Relaxed structures: P6/mmm LaGa2(10-12) on P213 CoSi(100)

1 cell of LaGa2(10-12) on 2 of CoSi(100), with [1-210] along [010]; the film is strained by +2.2% and +1.1% in the plane and −1.3% along its normal. The learned potential PET-MAD placed the film on the substrate, for up to three pairs of terminations. DFT then relaxed up to 6 Å on each side of the interface, with the rest of the substrate held and the rest of the film rigid, and the same atoms of each slab alone.

The interface (24 Co, 14 Ga, 7 La and 24 Si atoms), relaxed in r2SCAN+rVV10:
69
Lattice="4.3759 0 0 0 8.7518 0 0 0 38.4" pbc="T T F"
Si 2.671 2.561 6.747
Si 2.671 6.937 6.747
Co 0.473 1.757 6.814
Co 0.473 6.132 6.814
Si 0.418 3.941 7.39
Si 0.418 8.317 7.39
Co 2.644 0.418 7.623
Co 2.644 4.793 7.623
Si 3.968 1.772 8.889
Co 1.739 2.651 8.902
Si 3.968 6.148 8.889
Co 1.739 7.027 8.902
Si 1.769 0.405 9.704
Si 1.769 4.781 9.704
Co 3.916 3.902 9.783
Co 3.916 8.278 9.783
Co 0.455 1.722 11.036
Co 0.455 6.098 11.036
Si 2.596 2.591 11.076
Si 2.596 6.967 11.076
Co 2.644 0.456 11.936
Si 0.41 3.966 11.89
Co 2.644 4.832 11.936
Si 0.41 8.342 11.89
Co 1.732 2.644 13.213
Co 1.732 7.019 13.213
Si 3.966 1.778 13.259
Si 3.966 6.154 13.259
Si 1.779 0.411 14.084
Co 3.92 3.907 14.115
Si 1.777 4.778 14.066
Co 3.924 8.305 14.126
Co 0.451 1.724 15.415
Co 0.462 6.08 15.393
Si 2.62 6.972 15.427
Si 2.597 2.581 15.465
Co 2.631 0.472 16.345
Si 0.397 3.927 16.256
Co 2.676 4.813 16.272
Si 0.378 8.362 16.292
Co 1.721 7.047 17.486
Co 1.702 2.611 17.624
Si 3.947 1.758 17.801
Si 3.94 6.17 17.773
Si 1.677 4.776 18.229
Co 3.894 8.322 18.483
Si 1.727 0.468 18.622
Co 3.863 3.981 18.594
Ga 1.797 3.125 20.194
La 1.748 6.694 20.269
Ga 3.984 4.275 21.12
La 3.972 1.021 21.31
Ga 3.959 6.439 22.55
Ga 1.774 7.585 23.146
La 1.778 4.194 23.567
Ga 1.792 0.989 24.241
Ga 3.978 2.027 24.816
La 3.973 7.449 25.556
Ga 3.972 4.15 26.188
Ga 1.784 5.215 26.814
La 1.792 1.891 27.393
Ga 1.783 7.422 28.073
Ga 3.972 8.394 28.927
La 3.979 5.135 29.209
Ga 3.973 2.018 29.83
Ga 1.786 3.18 30.346
La 1.786 8.661 31.202
Ga 1.79 5.578 31.342
Ga 3.978 6.771 31.872

The strained slab of P6/mmm LaGa2(10-12) alone (14 Ga and 7 La atoms), relaxed in r2SCAN+rVV10:
21
Lattice="4.3759 0 0 0 8.7518 0 0 0 25.6" pbc="T T F"
La 1.908 6.399 6.822
Ga 1.909 3.056 7.444
Ga 4.097 4.364 7.657
La 4.097 1.097 8.463
Ga 4.097 6.535 9.065
Ga 1.909 7.644 9.706
La 1.91 4.357 10.416
Ga 1.91 1.083 10.916
Ga 4.098 2.1 11.614
La 4.096 7.534 12.284
Ga 4.096 4.234 12.916
Ga 1.908 5.3 13.542
La 1.915 1.975 14.12
Ga 1.907 7.507 14.801
Ga 4.096 8.479 15.655
La 4.103 5.22 15.936
Ga 4.097 2.103 16.558
Ga 1.909 3.265 17.074
La 1.91 8.746 17.93
Ga 1.913 5.663 18.07
Ga 4.101 6.856 18.6

The interface (24 Co, 14 Ga, 7 La and 24 Si atoms), relaxed in r2SCAN+rVV10:
69
Lattice="4.3759 0 0 0 8.7518 0 0 0 38.4" pbc="T T F"
Co 0.473 1.757 6.826
Si 2.671 2.561 6.76
Co 0.473 6.132 6.826
Si 2.671 6.937 6.76
Si 0.418 3.941 7.402
Si 0.418 8.317 7.402
Co 2.644 0.418 7.636
Co 2.644 4.793 7.636
Si 3.968 1.772 8.902
Co 1.739 2.651 8.915
Si 3.968 6.148 8.902
Co 1.739 7.027 8.915
Si 1.769 0.405 9.716
Si 1.769 4.781 9.716
Co 3.916 3.902 9.796
Co 3.916 8.278 9.796
Co 0.455 1.722 11.048
Co 0.455 6.098 11.048
Si 2.596 2.591 11.089
Si 2.596 6.967 11.089
Co 2.644 0.456 11.949
Si 0.41 3.966 11.903
Co 2.644 4.832 11.949
Si 0.41 8.342 11.903
Co 1.732 2.644 13.225
Co 1.732 7.019 13.225
Si 3.966 1.778 13.271
Si 3.966 6.154 13.271
Si 1.773 0.414 14.087
Co 3.917 3.911 14.141
Si 1.78 4.773 14.084
Co 3.921 8.297 14.126
Co 0.447 1.732 15.43
Co 0.458 6.073 15.395
Si 2.605 6.964 15.441
Si 2.594 2.599 15.484
Co 2.646 0.459 16.307
Si 0.384 3.953 16.311
Co 2.634 4.814 16.325
Si 0.399 8.338 16.257
Co 1.705 7.002 17.524
Co 1.705 2.672 17.63
Si 3.972 6.107 17.642
Si 3.915 1.828 17.782
Si 1.687 0.526 18.368
Co 3.865 8.209 18.417
Si 1.685 4.817 18.483
Co 3.848 4.042 18.62
Ga 1.526 7.591 19.994
Ga 3.673 6.323 20.227
La 3.792 1.046 20.825
Ga 3.814 4.081 21.197
Ga 1.613 3.248 22.241
La 1.573 6.391 22.784
Ga 1.588 1.007 23.374
Ga 3.772 8.652 23.962
La 3.784 3.209 24.561
Ga 3.774 6.515 25.262
Ga 1.587 5.449 25.889
La 1.587 0 26.516
Ga 1.581 3.28 27.151
Ga 3.77 2.236 27.818
La 3.781 5.491 28.269
Ga 3.771 0.039 29.029
Ga 1.585 7.673 29.661
La 1.587 2.196 30.252
Ga 1.587 5.433 31.019
Ga 3.775 4.118 31.181
La 3.773 7.433 31.794

The strained slab of P6/mmm LaGa2(10-12) alone (14 Ga and 7 La atoms), relaxed in r2SCAN+rVV10:
21
Lattice="4.3759 0 0 0 8.7518 0 0 0 25.6" pbc="T T F"
Ga 1.564 7.853 6.847
Ga 3.752 6.653 7.408
La 3.752 1.016 7.554
Ga 3.753 4.264 8.388
Ga 1.564 3.145 9.026
La 1.564 6.259 9.599
Ga 1.564 0.801 9.954
Ga 3.752 8.609 10.838
La 3.751 3.034 11.383
Ga 3.752 6.399 12.061
Ga 1.565 5.334 12.687
La 1.565 8.636 13.315
Ga 1.559 3.165 13.95
Ga 3.748 2.12 14.617
La 3.759 5.376 15.068
Ga 3.749 8.675 15.828
Ga 1.563 7.557 16.46
La 1.565 2.081 17.051
Ga 1.565 5.318 17.818
Ga 3.753 4.003 17.98
La 3.751 7.318 18.593
